Relaxed structures: Pm-3m TmTl(100) on Im-3m V(100)

5 cells of TmTl(100) on 8 of V(100), with [02-1] along [01-1]; the film is strained by +1.6% and +1.6% in the plane and −2.9% along its normal. The learned potential PET-MAD placed the film on the substrate, for up to three pairs of terminations. DFT then relaxed up to 6 Å on each side of the interface, with the rest of the substrate held and the rest of the film rigid, and the same atoms of each slab alone.

The interface (20 Tl, 20 Tm and 64 V atoms), relaxed in r2SCAN+rVV10:
104
Lattice="5.9578 5.9578 0 -5.9578 5.9578 0 0 0 38.4" pbc="T T F"
V -1.492 4.461 6.589
V 1.486 4.461 6.589
V -4.471 7.44 6.589
V -1.492 7.44 6.589
V 1.486 7.44 6.589
V 4.465 7.44 6.589
V -1.492 10.419 6.589
V 1.486 10.419 6.589
V -0.001 2.973 7.925
V -2.98 5.952 7.925
V -0.001 5.952 7.925
V 2.978 5.952 7.925
V -2.98 8.931 7.925
V -0.001 8.931 7.925
V 2.978 8.931 7.925
V -0.001 11.91 7.925
V -1.49 4.466 9.424
V 1.489 4.466 9.424
V -4.469 7.445 9.424
V -1.49 7.445 9.424
V 1.489 7.445 9.424
V 4.467 7.445 9.424
V -1.49 10.423 9.424
V 1.489 10.423 9.424
V 0 2.977 10.949
V -2.979 5.956 10.949
V 0 5.956 10.949
V 2.979 5.956 10.949
V -2.979 8.935 10.949
V 0 8.935 10.949
V 2.979 8.935 10.949
V 0 11.914 10.949
V 4.46 4.471 12.296
V -1.492 1.533 12.395
V 1.49 1.5 12.421
V -4.429 4.469 12.39
V 1.447 4.473 12.404
V -1.496 7.409 12.4
V 1.486 7.447 12.424
V -1.481 4.472 12.457
V 0.049 0.064 13.804
V 2.922 2.927 13.822
V 2.913 6.012 13.818
V 0.052 8.882 13.807
V -2.963 3.005 13.975
V -0.019 3.002 13.989
V -0.012 5.934 13.996
V -2.955 5.957 13.982
V 4.465 4.472 15.029
V 1.465 4.324 15.442
V -4.437 4.631 15.381
V -1.347 7.415 15.419
V 4.312 7.482 15.411
V 1.495 1.511 15.512
V 1.493 7.43 15.511
V -1.492 4.498 15.641
V 2.974 5.503 16.639
V 5.551 5.993 16.58
V -2.498 8.916 16.632
V 0.077 9.336 16.588
V -0.338 2.765 16.939
V -3.198 3.289 16.919
V 0.27 5.688 16.984
V -2.771 6.237 16.963
Tm 1.829 3.354 18.785
Tm -4.954 5.43 18.846
Tm 3.314 7.093 18.79
Tm -0.536 7.87 18.842
Tm -1.537 4.487 18.996
Tl 4.355 4.468 20.62
Tl 0.922 5.721 20.63
Tl -0.314 1.993 20.666
Tl -2.849 6.889 20.688
Tl 1.975 9.159 20.75
Tm 1.984 3.302 22.478
Tm -1.54 4.463 22.476
Tm -5.149 5.599 22.489
Tm 3.241 6.841 22.496
Tm -0.43 8.011 22.465
Tl -0.381 2.066 24.319
Tl 4.385 4.45 24.319
Tl 0.81 5.641 24.319
Tl -2.764 6.833 24.319
Tl 2.002 9.216 24.319
Tm 2.002 3.258 26.119
Tm -1.573 4.45 26.119
Tm -5.147 5.641 26.119
Tm 3.193 6.833 26.119
Tm -0.381 8.024 26.119
Tl -0.376 2.069 28.032
Tl 4.39 4.452 28.032
Tl 0.815 5.644 28.032
Tl -2.759 6.835 28.032
Tl 2.007 9.219 28.032
Tm 2.002 3.257 29.859
Tm -1.573 4.449 29.859
Tm -5.147 5.641 29.859
Tm 3.193 6.832 29.859
Tm -0.381 8.024 29.859
Tl -0.379 2.063 31.563
Tl 4.387 4.446 31.563
Tl 0.813 5.638 31.563
Tl -2.762 6.829 31.563
Tl 2.004 9.213 31.563

The strained slab of Pm-3m TmTl(100) alone (20 Tl and 20 Tm atoms), relaxed in r2SCAN+rVV10:
40
Lattice="5.9578 5.9578 0 -5.9578 5.9578 0 0 0 25.92" pbc="T T F"
Tm 1.989 3.266 6.776
Tm -1.585 4.458 6.776
Tm -5.16 5.649 6.776
Tm 3.181 6.841 6.776
Tm -0.394 8.032 6.776
Tl -0.394 2.075 8.384
Tl 4.373 4.458 8.384
Tl 0.798 5.649 8.384
Tl -2.777 6.841 8.384
Tl 1.989 9.224 8.384
Tm 1.99 3.267 10.315
Tm -1.585 4.458 10.315
Tm -5.16 5.65 10.315
Tm 3.181 6.841 10.315
Tm -0.394 8.033 10.315
Tl -0.393 2.076 12.116
Tl 4.373 4.459 12.116
Tl 0.799 5.65 12.116
Tl -2.776 6.842 12.116
Tl 1.99 9.225 12.116
Tm 1.99 3.267 13.915
Tm -1.585 4.459 13.915
Tm -5.159 5.65 13.915
Tm 3.182 6.842 13.915
Tm -0.393 8.033 13.915
Tl -0.388 2.078 15.828
Tl 4.378 4.462 15.828
Tl 0.804 5.653 15.828
Tl -2.771 6.845 15.828
Tl 1.995 9.228 15.828
Tm 1.99 3.267 17.655
Tm -1.584 4.458 17.655
Tm -5.159 5.65 17.655
Tm 3.182 6.841 17.655
Tm -0.393 8.033 17.655
Tl -0.391 2.072 19.359
Tl 4.376 4.455 19.359
Tl 0.801 5.647 19.359
Tl -2.774 6.839 19.359
Tl 1.993 9.222 19.359

The interface (20 Tl, 20 Tm and 64 V atoms), relaxed in r2SCAN+rVV10:
104
Lattice="5.9578 5.9578 0 -5.9578 5.9578 0 0 0 38.4" pbc="T T F"
V -1.492 4.461 6.65
V 1.486 4.461 6.65
V -4.471 7.44 6.65
V -1.492 7.44 6.65
V 1.486 7.44 6.65
V 4.465 7.44 6.65
V -1.492 10.419 6.65
V 1.486 10.419 6.65
V -0.001 2.973 7.987
V -2.98 5.952 7.987
V -0.001 5.952 7.987
V 2.978 5.952 7.987
V -2.98 8.931 7.987
V -0.001 8.931 7.987
V 2.978 8.931 7.987
V -0.001 11.91 7.987
V -1.49 4.466 9.485
V 1.489 4.466 9.485
V -4.469 7.445 9.485
V -1.49 7.445 9.485
V 1.489 7.445 9.485
V 4.467 7.445 9.485
V -1.49 10.423 9.485
V 1.489 10.423 9.485
V 0 2.977 11.011
V -2.979 5.956 11.011
V 0 5.956 11.011
V 2.979 5.956 11.011
V -2.979 8.935 11.011
V 0 8.935 11.011
V 2.979 8.935 11.011
V 0 11.914 11.011
V 1.468 1.496 12.43
V -1.479 7.443 12.421
V -1.485 4.441 12.465
V 1.484 4.468 12.466
V 4.464 4.481 12.456
V 1.503 7.436 12.479
V 4.443 7.451 12.486
V 1.49 10.416 12.453
V 2.973 3 13.901
V -2.979 5.953 13.897
V 0.011 8.922 13.936
V -2.962 2.964 14.046
V -0.036 2.97 14.002
V 0.004 5.943 13.987
V 5.915 5.937 13.952
V 2.98 5.968 14.049
V 1.395 1.497 15.328
V -1.526 7.468 15.355
V -1.475 10.368 15.426
V 1.524 10.376 15.416
V -1.483 4.515 15.513
V 1.462 4.503 15.451
V 1.543 7.441 15.528
V 4.495 7.4 15.595
V -0.093 6.138 16.799
V -3.268 6.321 16.841
V 2.889 2.901 16.903
V 0.238 2.98 16.898
V -2.962 3.175 16.868
V 3.119 5.701 16.89
V -0.102 8.844 16.902
V 0.23 11.525 16.953
Tl -1.134 1.301 18.598
Tl -1.845 4.987 18.624
Tl 1.712 7.506 18.635
Tl 1.223 4.534 19.028
Tl -1.55 9.677 19.089
Tm -4.039 7.637 19.616
Tm 1.315 10.295 19.796
Tm -0.48 6.971 20.554
Tm -1.211 3.26 20.856
Tm 3.336 5.946 20.854
Tl 0.049 0.859 22.282
Tl -2.794 5.831 22.256
Tl 2.07 8.313 22.398
Tl -1.412 9.384 22.355
Tl 1.01 4.616 22.476
Tm 2.164 2.247 24.219
Tm -1.411 3.439 24.219
Tm 3.356 5.822 24.219
Tm -0.219 7.014 24.219
Tm 0.972 10.588 24.219
Tl -0.219 1.056 26.019
Tl 0.972 4.63 26.019
Tl -2.602 5.822 26.019
Tl 2.164 8.205 26.019
Tl -1.411 9.397 26.019
Tm 2.161 2.246 27.883
Tm -1.413 3.437 27.883
Tm 3.353 5.821 27.883
Tm -0.222 7.012 27.883
Tm 0.97 10.587 27.883
Tl -0.222 1.053 29.864
Tl 0.97 4.628 29.864
Tl -2.605 5.819 29.864
Tl 2.161 8.202 29.864
Tl -1.413 9.394 29.864
Tm 2.157 2.238 31.564
Tm -1.418 3.429 31.564
Tm 3.349 5.812 31.564
Tm -0.226 7.004 31.564
Tm 0.965 10.579 31.564

The strained slab of Pm-3m TmTl(100) alone (20 Tl and 20 Tm atoms), relaxed in r2SCAN+rVV10:
40
Lattice="5.9578 5.9578 0 -5.9578 5.9578 0 0 0 25.92" pbc="T T F"
Tl 0.996 4.577 6.647
Tl -0.188 1.005 6.653
Tl -2.589 5.772 6.655
Tl 2.183 8.165 6.652
Tl -1.387 9.349 6.652
Tm 2.19 2.201 8.296
Tm -1.387 3.389 8.291
Tm 3.378 5.779 8.287
Tm -0.199 6.961 8.288
Tm 0.991 10.54 8.302
Tl -0.197 1.01 10.143
Tl 0.996 4.584 10.14
Tl -2.578 5.773 10.143
Tl 2.186 8.156 10.141
Tl -1.389 9.348 10.142
Tm 2.187 2.2 12.02
Tm -1.388 3.392 12.02
Tm 3.378 5.775 12.02
Tm -0.196 6.967 12.02
Tm 0.995 10.541 12.02
Tl -0.196 1.009 13.819
Tl 0.995 4.583 13.819
Tl -2.579 5.775 13.819
Tl 2.187 8.158 13.819
Tl -1.388 9.35 13.819
Tm 2.184 2.199 15.683
Tm -1.391 3.39 15.683
Tm 3.376 5.774 15.683
Tm -0.199 6.965 15.683
Tm 0.992 10.54 15.683
Tl -0.199 1.006 17.665
Tl 0.992 4.581 17.665
Tl -2.582 5.772 17.665
Tl 2.184 8.155 17.665
Tl -1.391 9.347 17.665
Tm 2.18 2.191 19.364
Tm -1.395 3.382 19.364
Tm 3.371 5.765 19.364
Tm -0.203 6.957 19.364
Tm 0.988 10.532 19.364
